Relaxed structures from a DFT study of an adlayer of atomic H on Si/Ti-terminated C54-TiSi2(131) (axes a < b < c)

They can include metastable forms and reference structures, such as a clean host or a free molecule. Learned potentials proposed many of the starting structures, and made any amorphous part.

A slab (HSi48Ti24), relaxed in rev-vdW-DF2 with the first 36 atoms held:
73
Lattice="11.2998 0 0 -0.3276 9.7828 0 0 0 22.5" pbc="T T F"
Ti 2.534 0.134 6.02
Si -0.004 1.211 6
Si 8.731 2.317 6.04
Ti 6.192 3.394 6.02
Si 3.653 4.472 6
Si 1.088 5.578 6.04
Ti 9.849 6.655 6.02
Si 7.311 7.733 6
Si 4.746 8.839 6.04
Si 6.667 0.95 6.576
Si 4.103 2.057 6.615
Ti 1.564 3.134 6.596
Si 10.325 4.211 6.576
Si 7.76 5.317 6.615
Ti 5.221 6.395 6.596
Si 2.682 7.472 6.576
Si 0.117 8.578 6.615
Ti 8.879 9.656 6.596
Si 4.083 0.167 8.302
Si 1.518 1.274 8.342
Ti 10.279 2.351 8.322
Si 7.74 3.428 8.302
Si 5.175 4.535 8.342
Ti 2.636 5.612 8.322
Si 0.098 6.689 8.302
Si 8.832 7.796 8.342
Ti 6.294 8.873 8.322
Si 8.189 1.013 8.918
Ti 5.651 2.09 8.898
Si 3.112 3.168 8.878
Si 0.547 4.274 8.918
Ti 9.308 5.351 8.898
Si 6.769 6.428 8.878
Si 4.204 7.535 8.918
Ti 1.666 8.612 8.898
Si 10.427 9.69 8.878
Si 0.516 2.385 10.628
Si 4.164 5.657 10.62
Si 7.837 8.931 10.63
Si 5.602 0.252 10.673
Ti 3.054 1.325 10.665
Si 9.248 3.526 10.683
Ti 6.695 4.6 10.68
Si 1.62 6.769 10.671
Ti 10.357 7.835 10.692
Si 7.191 2.151 11.159
Ti 2.089 4.3 11.213
Si 10.884 5.387 11.202
Ti 5.749 7.568 11.192
Si 3.249 8.659 11.172
Si 0.653 9.755 11.219
Ti 9.717 1.068 11.307
Si 4.593 3.274 11.281
Si 8.26 6.534 11.262
Ti 7.135 0.294 12.899
Si 4.68 1.284 12.887
Ti 10.777 3.486 12.919
Si 8.287 4.604 12.899
Ti 3.137 6.8 12.886
Si 0.698 7.78 12.903
Si 2.035 2.478 12.976
Si 5.615 5.753 12.959
Si 9.27 8.962 13.001
Si 0.135 0.928 13.342
Ti 6.174 3.289 13.429
Ti 2.251 9.756 13.427
Si 8.611 2.243 13.503
Si 3.627 4.338 13.512
Si 1.08 5.341 13.522
Ti 9.863 6.524 13.463
Si 7.249 7.578 13.497
Si 4.777 8.613 13.513
H 9.843 2.662 14.487

A slab (HSi48Ti24), relaxed in rev-vdW-DF2 with the first 36 atoms held:
73
Lattice="11.2998 0 0 -0.3276 9.7828 0 0 0 22.5" pbc="T T F"
Ti 2.534 0.134 6.02
Si -0.004 1.211 6
Si 8.731 2.317 6.04
Ti 6.192 3.394 6.02
Si 3.653 4.472 6
Si 1.088 5.578 6.04
Ti 9.849 6.655 6.02
Si 7.311 7.733 6
Si 4.746 8.839 6.04
Si 6.667 0.95 6.576
Si 4.103 2.057 6.615
Ti 1.564 3.134 6.596
Si 10.325 4.211 6.576
Si 7.76 5.317 6.615
Ti 5.221 6.395 6.596
Si 2.682 7.472 6.576
Si 0.117 8.578 6.615
Ti 8.879 9.656 6.596
Si 4.083 0.167 8.302
Si 1.518 1.274 8.342
Ti 10.279 2.351 8.322
Si 7.74 3.428 8.302
Si 5.175 4.535 8.342
Ti 2.636 5.612 8.322
Si 0.098 6.689 8.302
Si 8.832 7.796 8.342
Ti 6.294 8.873 8.322
Si 8.189 1.013 8.918
Ti 5.651 2.09 8.898
Si 3.112 3.168 8.878
Si 0.547 4.274 8.918
Ti 9.308 5.351 8.898
Si 6.769 6.428 8.878
Si 4.204 7.535 8.918
Ti 1.666 8.612 8.898
Si 10.427 9.69 8.878
Ti 6.69 4.587 10.647
Si 4.181 5.659 10.618
Si 7.828 8.909 10.624
Si 5.598 0.26 10.684
Ti 3.033 1.336 10.686
Si 0.504 2.397 10.652
Si 9.271 3.511 10.675
Si 1.622 6.779 10.682
Ti 10.361 7.839 10.693
Ti 9.717 1.029 11.238
Si 7.227 2.152 11.195
Ti 2.108 4.304 11.163
Si 10.897 5.387 11.171
Ti 5.748 7.566 11.216
Si 3.241 8.681 11.183
Si 0.937 0.002 11.297
Si 4.609 3.263 11.267
Si 8.26 6.519 11.267
Si 8.246 4.54 12.805
Ti 7.136 0.271 12.886
Si 4.67 1.289 12.902
Ti 3.173 6.817 12.879
Si 0.698 7.794 12.912
Si 1.953 2.513 12.981
Ti 10.744 3.635 13.008
Si 5.657 5.73 12.972
Si 9.294 8.945 12.993
Ti 2.533 0.023 13.45
Si 11.251 1.072 13.48
Si 8.697 2.132 13.541
Ti 6.185 3.262 13.451
Si 3.638 4.306 13.463
Si 1.233 5.347 13.487
Ti 9.907 6.405 13.451
Si 7.266 7.582 13.515
Si 4.746 8.658 13.523
H 10.007 4.752 14.363

A slab (HSi48Ti24), relaxed in rev-vdW-DF2 with the first 36 atoms held:
73
Lattice="11.2998 0 0 -0.3276 9.7828 0 0 0 22.5" pbc="T T F"
Ti 2.534 0.134 6.02
Si -0.004 1.211 6
Si 8.731 2.317 6.04
Ti 6.192 3.394 6.02
Si 3.653 4.472 6
Si 1.088 5.578 6.04
Ti 9.849 6.655 6.02
Si 7.311 7.733 6
Si 4.746 8.839 6.04
Si 6.667 0.95 6.576
Si 4.103 2.057 6.615
Ti 1.564 3.134 6.596
Si 10.325 4.211 6.576
Si 7.76 5.317 6.615
Ti 5.221 6.395 6.596
Si 2.682 7.472 6.576
Si 0.117 8.578 6.615
Ti 8.879 9.656 6.596
Si 4.083 0.167 8.302
Si 1.518 1.274 8.342
Ti 10.279 2.351 8.322
Si 7.74 3.428 8.302
Si 5.175 4.535 8.342
Ti 2.636 5.612 8.322
Si 0.098 6.689 8.302
Si 8.832 7.796 8.342
Ti 6.294 8.873 8.322
Si 8.189 1.013 8.918
Ti 5.651 2.09 8.898
Si 3.112 3.168 8.878
Si 0.547 4.274 8.918
Ti 9.308 5.351 8.898
Si 6.769 6.428 8.878
Si 4.204 7.535 8.918
Ti 1.666 8.612 8.898
Si 10.427 9.69 8.878
Si 0.516 2.382 10.628
Si 4.164 5.656 10.624
Si 7.839 8.926 10.628
Si 5.6 0.254 10.676
Ti 3.057 1.318 10.664
Si 9.253 3.523 10.685
Ti 6.697 4.601 10.679
Si 1.613 6.776 10.681
Ti 10.358 7.848 10.697
Si 7.209 2.151 11.166
Ti 2.081 4.3 11.208
Si 10.88 5.394 11.198
Ti 5.748 7.57 11.197
Si 3.251 8.654 11.174
Si 0.665 9.748 11.202
Ti 9.733 1.056 11.29
Si 4.601 3.267 11.269
Si 8.268 6.529 11.258
Ti 7.122 0.263 12.887
Si 4.681 1.286 12.885
Si 2.033 2.444 12.924
Ti 10.776 3.475 12.925
Ti 3.134 6.799 12.896
Si 0.7 7.795 12.906
Si 8.293 4.618 12.951
Si 5.621 5.756 12.958
Si 9.307 8.985 13.012
Si 8.546 2.228 13.403
Ti 6.159 3.296 13.444
Ti 2.248 9.763 13.427
Si 0.11 0.977 13.467
Si 3.612 4.319 13.475
Si 1.072 5.345 13.512
Ti 9.872 6.53 13.461
Si 7.273 7.572 13.487
Si 4.774 8.614 13.521
H 10.827 2.14 14.444

A slab (HSi48Ti24), relaxed in rev-vdW-DF2 with the first 36 atoms held:
73
Lattice="11.2998 0 0 -0.3276 9.7828 0 0 0 22.5" pbc="T T F"
Ti 2.534 0.134 6.02
Si -0.004 1.211 6
Si 8.731 2.317 6.04
Ti 6.192 3.394 6.02
Si 3.653 4.472 6
Si 1.088 5.578 6.04
Ti 9.849 6.655 6.02
Si 7.311 7.733 6
Si 4.746 8.839 6.04
Si 6.667 0.95 6.576
Si 4.103 2.057 6.615
Ti 1.564 3.134 6.596
Si 10.325 4.211 6.576
Si 7.76 5.317 6.615
Ti 5.221 6.395 6.596
Si 2.682 7.472 6.576
Si 0.117 8.578 6.615
Ti 8.879 9.656 6.596
Si 4.083 0.167 8.302
Si 1.518 1.274 8.342
Ti 10.279 2.351 8.322
Si 7.74 3.428 8.302
Si 5.175 4.535 8.342
Ti 2.636 5.612 8.322
Si 0.098 6.689 8.302
Si 8.832 7.796 8.342
Ti 6.294 8.873 8.322
Si 8.189 1.013 8.918
Ti 5.651 2.09 8.898
Si 3.112 3.168 8.878
Si 0.547 4.274 8.918
Ti 9.308 5.351 8.898
Si 6.769 6.428 8.878
Si 4.204 7.535 8.918
Ti 1.666 8.612 8.898
Si 10.427 9.69 8.878
Si 0.51 2.387 10.625
Si 4.173 5.653 10.628
Si 7.834 8.915 10.624
Si 5.597 0.259 10.682
Ti 3.048 1.326 10.677
Si 9.26 3.525 10.679
Ti 6.701 4.595 10.682
Si 1.616 6.781 10.678
Ti 10.362 7.851 10.675
Ti 9.722 1.043 11.217
Si 7.225 2.15 11.176
Ti 2.087 4.302 11.199
Si 10.885 5.404 11.181
Ti 5.747 7.567 11.202
Si 3.244 8.665 11.177
Si 0.94 0.01 11.334
Si 4.609 3.26 11.275
Si 8.272 6.522 11.268
Ti 7.144 0.281 12.885
Si 4.692 1.283 12.909
Si 1.988 2.482 12.946
Ti 10.792 3.539 12.898
Si 8.335 4.562 12.923
Ti 3.151 6.811 12.896
Si 0.701 7.782 12.883
Si 5.643 5.748 12.971
Si 9.357 9.003 13.025
Ti 6.204 3.273 13.444
Ti 9.877 6.526 13.447
Ti 2.558 0.008 13.453
Si 8.707 2.14 13.486
Si 3.622 4.319 13.475
Si 1.119 5.351 13.531
Si 7.3 7.581 13.452
Si 4.769 8.639 13.529
Si -0.006 1.116 13.597
H 0.995 0.373 14.631

A slab (HSi48Ti24), relaxed in rev-vdW-DF2 with the first 36 atoms held:
73
Lattice="11.2998 0 0 -0.3276 9.7828 0 0 0 22.5" pbc="T T F"
Ti 2.534 0.134 6.02
Si -0.004 1.211 6
Si 8.731 2.317 6.04
Ti 6.192 3.394 6.02
Si 3.653 4.472 6
Si 1.088 5.578 6.04
Ti 9.849 6.655 6.02
Si 7.311 7.733 6
Si 4.746 8.839 6.04
Si 6.667 0.95 6.576
Si 4.103 2.057 6.615
Ti 1.564 3.134 6.596
Si 10.325 4.211 6.576
Si 7.76 5.317 6.615
Ti 5.221 6.395 6.596
Si 2.682 7.472 6.576
Si 0.117 8.578 6.615
Ti 8.879 9.656 6.596
Si 4.083 0.167 8.302
Si 1.518 1.274 8.342
Ti 10.279 2.351 8.322
Si 7.74 3.428 8.302
Si 5.175 4.535 8.342
Ti 2.636 5.612 8.322
Si 0.098 6.689 8.302
Si 8.832 7.796 8.342
Ti 6.294 8.873 8.322
Si 8.189 1.013 8.918
Ti 5.651 2.09 8.898
Si 3.112 3.168 8.878
Si 0.547 4.274 8.918
Ti 9.308 5.351 8.898
Si 6.769 6.428 8.878
Si 4.204 7.535 8.918
Ti 1.666 8.612 8.898
Si 10.427 9.69 8.878
Si 0.519 2.394 10.624
Si 4.171 5.651 10.62
Si 7.83 8.921 10.627
Si 5.609 0.256 10.677
Ti 3.063 1.317 10.658
Si 9.254 3.522 10.683
Ti 6.703 4.59 10.677
Si 1.617 6.784 10.695
Ti 10.358 7.854 10.704
Ti 9.736 1.05 11.211
Si 7.229 2.149 11.176
Ti 2.086 4.302 11.212
Si 10.858 5.398 11.154
Ti 5.744 7.565 11.203
Si 3.244 8.661 11.188
Si 0.964 0.007 11.278
Si 4.603 3.267 11.283
Si 8.256 6.527 11.265
Ti 7.138 0.296 12.893
Si 4.692 1.282 12.882
Si 2.016 2.433 12.909
Ti 10.813 3.554 12.902
Si 8.34 4.562 12.917
Ti 3.152 6.805 12.903
Si 5.625 5.728 12.953
Si 0.67 7.874 12.978
Si 9.286 9.023 12.969
Ti 6.212 3.268 13.442
Si 1.079 5.433 13.387
Ti 9.835 6.575 13.426
Ti 2.575 0.003 13.455
Si -0.009 1.065 13.501
Si 8.742 2.142 13.501
Si 3.639 4.31 13.487
Si 7.263 7.577 13.467
Si 4.774 8.632 13.528
H 0.62 4.234 14.388

A slab (H3Si48Ti24), relaxed in rev-vdW-DF2 with the first 36 atoms held:
75
Lattice="11.2998 0 0 -0.3276 9.7828 0 0 0 22.5" pbc="T T F"
Ti 2.534 0.134 6.02
Si -0.004 1.211 6
Si 8.731 2.317 6.04
Ti 6.192 3.394 6.02
Si 3.653 4.472 6
Si 1.088 5.578 6.04
Ti 9.849 6.655 6.02
Si 7.311 7.733 6
Si 4.746 8.839 6.04
Si 6.667 0.95 6.576
Si 4.103 2.057 6.615
Ti 1.564 3.134 6.596
Si 10.325 4.211 6.576
Si 7.76 5.317 6.615
Ti 5.221 6.395 6.596
Si 2.682 7.472 6.576
Si 0.117 8.578 6.615
Ti 8.879 9.656 6.596
Si 4.083 0.167 8.302
Si 1.518 1.274 8.342
Ti 10.279 2.351 8.322
Si 7.74 3.428 8.302
Si 5.175 4.535 8.342
Ti 2.636 5.612 8.322
Si 0.098 6.689 8.302
Si 8.832 7.796 8.342
Ti 6.294 8.873 8.322
Si 8.189 1.013 8.918
Ti 5.651 2.09 8.898
Si 3.112 3.168 8.878
Si 0.547 4.274 8.918
Ti 9.308 5.351 8.898
Si 6.769 6.428 8.878
Si 4.204 7.535 8.918
Ti 1.666 8.612 8.898
Si 10.427 9.69 8.878
Si 0.517 2.408 10.628
Si 4.174 5.668 10.628
Si 7.832 8.93 10.628
Si 5.592 0.247 10.665
Ti 3.042 1.321 10.671
Si 9.25 3.508 10.665
Ti 6.699 4.582 10.671
Si 1.607 6.769 10.665
Ti 10.357 7.843 10.671
Si 7.195 2.123 11.166
Si 4.613 3.258 11.208
Si 10.852 5.385 11.166
Si 8.271 6.518 11.207
Si 3.21 8.646 11.166
Si 0.628 9.779 11.208
Ti 9.719 1.068 11.293
Ti 2.076 4.329 11.293
Ti 5.734 7.59 11.293
Ti 7.114 0.241 12.918
Si 4.63 1.312 12.876
Ti 10.771 3.502 12.918
Si 8.287 4.574 12.877
Ti 3.129 6.763 12.918
Si 0.645 7.835 12.876
Si 1.998 2.481 13.02
Si 5.655 5.743 13.02
Si 9.313 9.003 13.02
Si 0.114 0.963 13.346
Si 3.771 4.223 13.346
Si 7.429 7.483 13.345
Ti 6.19 3.259 13.418
Ti 9.848 6.521 13.418
Ti 2.206 9.781 13.419
Si 8.618 2.204 13.512
Si 0.976 5.464 13.512
Si 4.633 8.725 13.511
H 9.844 2.662 14.491
H 2.201 5.923 14.491
H 5.859 9.183 14.489

A slab (H3Si48Ti24), relaxed in rev-vdW-DF2 with the first 36 atoms held:
75
Lattice="11.2998 0 0 -0.3276 9.7828 0 0 0 22.5" pbc="T T F"
Ti 2.534 0.134 6.02
Si -0.004 1.211 6
Si 8.731 2.317 6.04
Ti 6.192 3.394 6.02
Si 3.653 4.472 6
Si 1.088 5.578 6.04
Ti 9.849 6.655 6.02
Si 7.311 7.733 6
Si 4.746 8.839 6.04
Si 6.667 0.95 6.576
Si 4.103 2.057 6.615
Ti 1.564 3.134 6.596
Si 10.325 4.211 6.576
Si 7.76 5.317 6.615
Ti 5.221 6.395 6.596
Si 2.682 7.472 6.576
Si 0.117 8.578 6.615
Ti 8.879 9.656 6.596
Si 4.083 0.167 8.302
Si 1.518 1.274 8.342
Ti 10.279 2.351 8.322
Si 7.74 3.428 8.302
Si 5.175 4.535 8.342
Ti 2.636 5.612 8.322
Si 0.098 6.689 8.302
Si 8.832 7.796 8.342
Ti 6.294 8.873 8.322
Si 8.189 1.013 8.918
Ti 5.651 2.09 8.898
Si 3.112 3.168 8.878
Si 0.547 4.274 8.918
Ti 9.308 5.351 8.898
Si 6.769 6.428 8.878
Si 4.204 7.535 8.918
Ti 1.666 8.612 8.898
Si 10.427 9.69 8.878
Si 0.499 2.393 10.645
Ti 6.683 4.577 10.643
Si 4.184 5.677 10.62
Si 7.839 8.919 10.631
Si 5.585 0.259 10.678
Ti 3.04 1.333 10.663
Si 9.265 3.498 10.668
Si 1.615 6.767 10.677
Ti 10.366 7.836 10.69
Si 3.209 8.666 11.15
Si 7.202 2.131 11.198
Si 4.599 3.275 11.237
Ti 2.105 4.306 11.153
Si 10.892 5.369 11.175
Si 8.278 6.504 11.191
Si 0.642 9.754 11.22
Ti 9.722 1.039 11.327
Ti 5.74 7.596 11.305
Si 8.202 4.574 12.809
Ti 7.115 0.195 12.913
Si 4.62 1.341 12.873
Si 2.007 2.504 12.929
Ti 3.16 6.818 12.888
Si 0.689 7.784 12.915
Ti 10.717 3.574 13.033
Si 5.626 5.726 13.006
Si 9.388 8.955 13.062
Ti 2.52 0.024 13.409
Ti 9.914 6.375 13.443
Si 7.47 7.446 13.366
Si 0.091 1.042 13.49
Si 8.501 2.197 13.453
Ti 6.135 3.284 13.454
Si 3.614 4.321 13.456
Si 1.221 5.307 13.493
Si 4.624 8.771 13.499
H 9.977 4.714 14.359
H 10.853 2.175 14.508
H 5.854 9.176 14.483

A slab (H3Si48Ti24), relaxed in rev-vdW-DF2 with the first 36 atoms held:
75
Lattice="11.2998 0 0 -0.3276 9.7828 0 0 0 22.5" pbc="T T F"
Ti 2.534 0.134 6.02
Si -0.004 1.211 6
Si 8.731 2.317 6.04
Ti 6.192 3.394 6.02
Si 3.653 4.472 6
Si 1.088 5.578 6.04
Ti 9.849 6.655 6.02
Si 7.311 7.733 6
Si 4.746 8.839 6.04
Si 6.667 0.95 6.576
Si 4.103 2.057 6.615
Ti 1.564 3.134 6.596
Si 10.325 4.211 6.576
Si 7.76 5.317 6.615
Ti 5.221 6.395 6.596
Si 2.682 7.472 6.576
Si 0.117 8.578 6.615
Ti 8.879 9.656 6.596
Si 4.083 0.167 8.302
Si 1.518 1.274 8.342
Ti 10.279 2.351 8.322
Si 7.74 3.428 8.302
Si 5.175 4.535 8.342
Ti 2.636 5.612 8.322
Si 0.098 6.689 8.302
Si 8.832 7.796 8.342
Ti 6.294 8.873 8.322
Si 8.189 1.013 8.918
Ti 5.651 2.09 8.898
Si 3.112 3.168 8.878
Si 0.547 4.274 8.918
Ti 9.308 5.351 8.898
Si 6.769 6.428 8.878
Si 4.204 7.535 8.918
Ti 1.666 8.612 8.898
Si 10.427 9.69 8.878
Ti 3.038 1.305 10.634
Si 0.537 2.408 10.622
Si 4.162 5.646 10.624
Si 7.82 8.939 10.649
Si 5.615 0.231 10.657
Si 9.249 3.522 10.673
Ti 6.7 4.59 10.678
Si 1.601 6.773 10.677
Ti 10.34 7.851 10.688
Si 7.203 2.128 11.134
Si 4.608 3.242 11.221
Si 10.838 5.403 11.179
Ti 5.737 7.551 11.221
Si 3.237 8.639 11.199
Si 0.642 9.767 11.195
Ti 9.74 1.077 11.253
Ti 2.077 4.326 11.32
Si 8.237 6.543 11.275
Si 4.587 1.246 12.778
Ti 10.818 3.52 12.899
Si 8.271 4.609 12.917
Ti 3.129 6.73 12.915
Si 0.637 7.838 12.883
Ti 7.078 0.383 13.003
Si 2.037 2.448 13.035
Si 5.693 5.733 13.01
Si 9.242 9.023 13.006
Si 0.12 0.937 13.314
Si 8.73 2.257 13.421
Ti 6.224 3.149 13.413
Si 3.806 4.223 13.381
Ti 9.811 6.568 13.446
Ti 2.219 9.749 13.445
Si 0.95 5.495 13.533
Si 7.242 7.633 13.512
Si 4.709 8.607 13.528
H 6.314 1.501 14.344
H 9.879 2.672 14.483
H 2.198 5.921 14.492

A slab (H3Si48Ti24), relaxed in rev-vdW-DF2 with the first 36 atoms held:
75
Lattice="11.2998 0 0 -0.3276 9.7828 0 0 0 22.5" pbc="T T F"
Ti 2.534 0.134 6.02
Si -0.004 1.211 6
Si 8.731 2.317 6.04
Ti 6.192 3.394 6.02
Si 3.653 4.472 6
Si 1.088 5.578 6.04
Ti 9.849 6.655 6.02
Si 7.311 7.733 6
Si 4.746 8.839 6.04
Si 6.667 0.95 6.576
Si 4.103 2.057 6.615
Ti 1.564 3.134 6.596
Si 10.325 4.211 6.576
Si 7.76 5.317 6.615
Ti 5.221 6.395 6.596
Si 2.682 7.472 6.576
Si 0.117 8.578 6.615
Ti 8.879 9.656 6.596
Si 4.083 0.167 8.302
Si 1.518 1.274 8.342
Ti 10.279 2.351 8.322
Si 7.74 3.428 8.302
Si 5.175 4.535 8.342
Ti 2.636 5.612 8.322
Si 0.098 6.689 8.302
Si 8.832 7.796 8.342
Ti 6.294 8.873 8.322
Si 8.189 1.013 8.918
Ti 5.651 2.09 8.898
Si 3.112 3.168 8.878
Si 0.547 4.274 8.918
Ti 9.308 5.351 8.898
Si 6.769 6.428 8.878
Si 4.204 7.535 8.918
Ti 1.666 8.612 8.898
Si 10.427 9.69 8.878
Si 0.501 2.398 10.643
Si 4.186 5.683 10.621
Si 7.84 8.922 10.628
Si 5.583 0.259 10.674
Ti 3.034 1.345 10.673
Si 9.261 3.507 10.673
Ti 6.684 4.58 10.658
Si 1.622 6.767 10.673
Ti 10.366 7.829 10.69
Si 3.209 8.674 11.148
Si 7.186 2.133 11.181
Si 4.592 3.285 11.248
Ti 2.11 4.308 11.156
Si 10.892 5.364 11.176
Si 8.278 6.506 11.193
Si 0.623 9.773 11.245
Ti 9.707 1.052 11.319
Ti 5.743 7.598 11.301
Si 8.211 4.563 12.816
Ti 7.128 0.229 12.906
Si 4.621 1.343 12.874
Ti 3.166 6.827 12.888
Si 0.697 7.782 12.903
Si 1.985 2.55 13.002
Ti 10.72 3.583 13.04
Si 5.622 5.731 13.011
Si 9.343 8.965 13.056
Ti 2.527 0.021 13.405
Si 0.114 0.994 13.37
Ti 6.144 3.281 13.447
Ti 9.907 6.408 13.42
Si 7.452 7.451 13.359
Si 8.557 2.203 13.524
Si 3.633 4.328 13.478
Si 1.237 5.303 13.502
Si 4.641 8.777 13.508
H 10.044 4.774 14.328
H 9.804 2.614 14.497
H 5.866 9.207 14.488

A slab (H6Si48Ti24), relaxed in rev-vdW-DF2 with the first 36 atoms held:
78
Lattice="11.2998 0 0 -0.3276 9.7828 0 0 0 22.5" pbc="T T F"
Ti 2.534 0.134 6.02
Si -0.004 1.211 6
Si 8.731 2.317 6.04
Ti 6.192 3.394 6.02
Si 3.653 4.472 6
Si 1.088 5.578 6.04
Ti 9.849 6.655 6.02
Si 7.311 7.733 6
Si 4.746 8.839 6.04
Si 6.667 0.95 6.576
Si 4.103 2.057 6.615
Ti 1.564 3.134 6.596
Si 10.325 4.211 6.576
Si 7.76 5.317 6.615
Ti 5.221 6.395 6.596
Si 2.682 7.472 6.576
Si 0.117 8.578 6.615
Ti 8.879 9.656 6.596
Si 4.083 0.167 8.302
Si 1.518 1.274 8.342
Ti 10.279 2.351 8.322
Si 7.74 3.428 8.302
Si 5.175 4.535 8.342
Ti 2.636 5.612 8.322
Si 0.098 6.689 8.302
Si 8.832 7.796 8.342
Ti 6.294 8.873 8.322
Si 8.189 1.013 8.918
Ti 5.651 2.09 8.898
Si 3.112 3.168 8.878
Si 0.547 4.274 8.918
Ti 9.308 5.351 8.898
Si 6.769 6.428 8.878
Si 4.204 7.535 8.918
Ti 1.666 8.612 8.898
Si 10.427 9.69 8.878
Si 0.497 2.392 10.637
Ti 6.683 4.577 10.637
Si 4.172 5.681 10.644
Ti 10.358 7.822 10.617
Si 7.854 8.921 10.621
Si 5.581 0.261 10.679
Ti 3.049 1.331 10.654
Si 9.257 3.49 10.673
Si 1.631 6.761 10.655
Si 3.201 8.66 11.138
Si 7.2 2.135 11.211
Ti 2.09 4.3 11.156
Si 10.889 5.365 11.176
Si 8.281 6.498 11.18
Si 4.587 3.285 11.295
Ti 5.759 7.597 11.267
Si 0.625 9.747 11.258
Ti 9.735 1.03 11.371
Si 8.202 4.569 12.798
Si 0.603 7.745 12.788
Ti 7.157 0.205 12.903
Si 4.614 1.333 12.873
Si 2.135 2.508 12.968
Ti 10.727 3.567 13.031
Si 5.622 5.763 12.986
Ti 3.114 6.886 12.966
Si 9.456 8.899 13.066
Si 7.471 7.454 13.341
Ti 9.907 6.356 13.445
Si 4.705 8.782 13.43
Ti 2.212 9.732 13.436
Si 0.155 1.119 13.485
Si 8.499 2.22 13.495
Ti 6.119 3.303 13.483
Si 1.203 5.313 13.492
Si 3.66 4.399 13.598
H 9.962 4.693 14.346
H 2.28 8.033 14.284
H 10.928 2.252 14.523
H 5.868 9.185 14.478
H 0.976 0.304 14.611
H 4.627 3.687 14.714

A slab (H6Si48Ti24), relaxed in rev-vdW-DF2 with the first 36 atoms held:
78
Lattice="11.2998 0 0 -0.3276 9.7828 0 0 0 22.5" pbc="T T F"
Ti 2.534 0.134 6.02
Si -0.004 1.211 6
Si 8.731 2.317 6.04
Ti 6.192 3.394 6.02
Si 3.653 4.472 6
Si 1.088 5.578 6.04
Ti 9.849 6.655 6.02
Si 7.311 7.733 6
Si 4.746 8.839 6.04
Si 6.667 0.95 6.576
Si 4.103 2.057 6.615
Ti 1.564 3.134 6.596
Si 10.325 4.211 6.576
Si 7.76 5.317 6.615
Ti 5.221 6.395 6.596
Si 2.682 7.472 6.576
Si 0.117 8.578 6.615
Ti 8.879 9.656 6.596
Si 4.083 0.167 8.302
Si 1.518 1.274 8.342
Ti 10.279 2.351 8.322
Si 7.74 3.428 8.302
Si 5.175 4.535 8.342
Ti 2.636 5.612 8.322
Si 0.098 6.689 8.302
Si 8.832 7.796 8.342
Ti 6.294 8.873 8.322
Si 8.189 1.013 8.918
Ti 5.651 2.09 8.898
Si 3.112 3.168 8.878
Si 0.547 4.274 8.918
Ti 9.308 5.351 8.898
Si 6.769 6.428 8.878
Si 4.204 7.535 8.918
Ti 1.666 8.612 8.898
Si 10.427 9.69 8.878
Ti 3.05 1.301 10.62
Si 0.508 2.409 10.64
Ti 6.692 4.562 10.609
Si 4.185 5.66 10.615
Ti 10.359 7.834 10.647
Si 7.835 8.919 10.626
Si 5.58 0.245 10.667
Si 9.259 3.489 10.668
Si 1.603 6.771 10.662
Si 7.206 2.117 11.201
Si 4.607 3.239 11.245
Si 10.857 5.375 11.153
Si 8.261 6.507 11.198
Si 3.196 8.644 11.162
Ti 2.089 4.338 11.29
Ti 5.739 7.596 11.295
Si 0.623 9.764 11.251
Ti 9.728 1.038 11.352
Si 4.601 1.295 12.845
Si 8.193 4.55 12.776
Ti 7.107 0.188 12.919
Si 2.118 2.434 12.9
Ti 3.153 6.774 12.898
Si 0.607 7.826 12.883
Ti 10.718 3.603 13.038
Si 5.712 5.745 12.98
Si 9.419 8.927 13.039
Ti 2.491 0.022 13.448
Si 3.82 4.311 13.387
Ti 9.869 6.38 13.426
Si 7.458 7.495 13.38
Si 0.114 1.138 13.486
Si 8.506 2.194 13.483
Ti 6.131 3.259 13.463
Si 1.071 5.507 13.493
Si 4.6 8.74 13.513
H 9.925 4.718 14.349
H 10.983 2.318 14.518
H 2.217 6.054 14.512
H 5.829 9.186 14.481
H 0.945 0.367 14.637
H 4.535 3.68 14.68

A slab (H6Si48Ti24), relaxed in rev-vdW-DF2 with the first 36 atoms held:
78
Lattice="11.2998 0 0 -0.3276 9.7828 0 0 0 22.5" pbc="T T F"
Ti 2.534 0.134 6.02
Si -0.004 1.211 6
Si 8.731 2.317 6.04
Ti 6.192 3.394 6.02
Si 3.653 4.472 6
Si 1.088 5.578 6.04
Ti 9.849 6.655 6.02
Si 7.311 7.733 6
Si 4.746 8.839 6.04
Si 6.667 0.95 6.576
Si 4.103 2.057 6.615
Ti 1.564 3.134 6.596
Si 10.325 4.211 6.576
Si 7.76 5.317 6.615
Ti 5.221 6.395 6.596
Si 2.682 7.472 6.576
Si 0.117 8.578 6.615
Ti 8.879 9.656 6.596
Si 4.083 0.167 8.302
Si 1.518 1.274 8.342
Ti 10.279 2.351 8.322
Si 7.74 3.428 8.302
Si 5.175 4.535 8.342
Ti 2.636 5.612 8.322
Si 0.098 6.689 8.302
Si 8.832 7.796 8.342
Ti 6.294 8.873 8.322
Si 8.189 1.013 8.918
Ti 5.651 2.09 8.898
Si 3.112 3.168 8.878
Si 0.547 4.274 8.918
Ti 9.308 5.351 8.898
Si 6.769 6.428 8.878
Si 4.204 7.535 8.918
Ti 1.666 8.612 8.898
Si 10.427 9.69 8.878
Ti 6.693 4.56 10.605
Si 4.172 5.67 10.634
Ti 10.345 7.84 10.639
Si 7.842 8.922 10.624
Si 5.589 0.255 10.671
Ti 3.044 1.319 10.659
Si 0.509 2.403 10.654
Si 9.259 3.487 10.67
Si 1.615 6.765 10.677
Si 3.214 8.643 11.145
Si 7.207 2.125 11.195
Si 4.615 3.247 11.241
Si 10.871 5.378 11.163
Si 8.272 6.494 11.177
Si 0.645 9.747 11.181
Ti 9.738 1.038 11.317
Ti 2.096 4.306 11.271
Ti 5.748 7.599 11.276
Si 8.209 4.561 12.797
Ti 7.14 0.216 12.903
Si 4.604 1.309 12.874
Si 5.714 5.716 12.91
Si 0.553 7.847 12.853
Si 2.113 2.435 13
Ti 10.725 3.533 13.018
Ti 3.114 6.837 12.999
Si 9.404 8.982 13.086
Si 7.462 7.481 13.323
Si 0.979 5.478 13.381
Ti 9.849 6.415 13.415
Ti 2.227 9.688 13.413
Si 0.132 1.043 13.475
Si 8.517 2.211 13.475
Ti 6.127 3.286 13.46
Si 3.771 4.341 13.485
Si 4.708 8.762 13.478
H 2.21 7.978 14.238
H 9.854 4.704 14.251
H 10.859 2.155 14.497
H 3.227 5.511 14.484
H 5.882 9.229 14.493
H 4.655 3.671 14.688
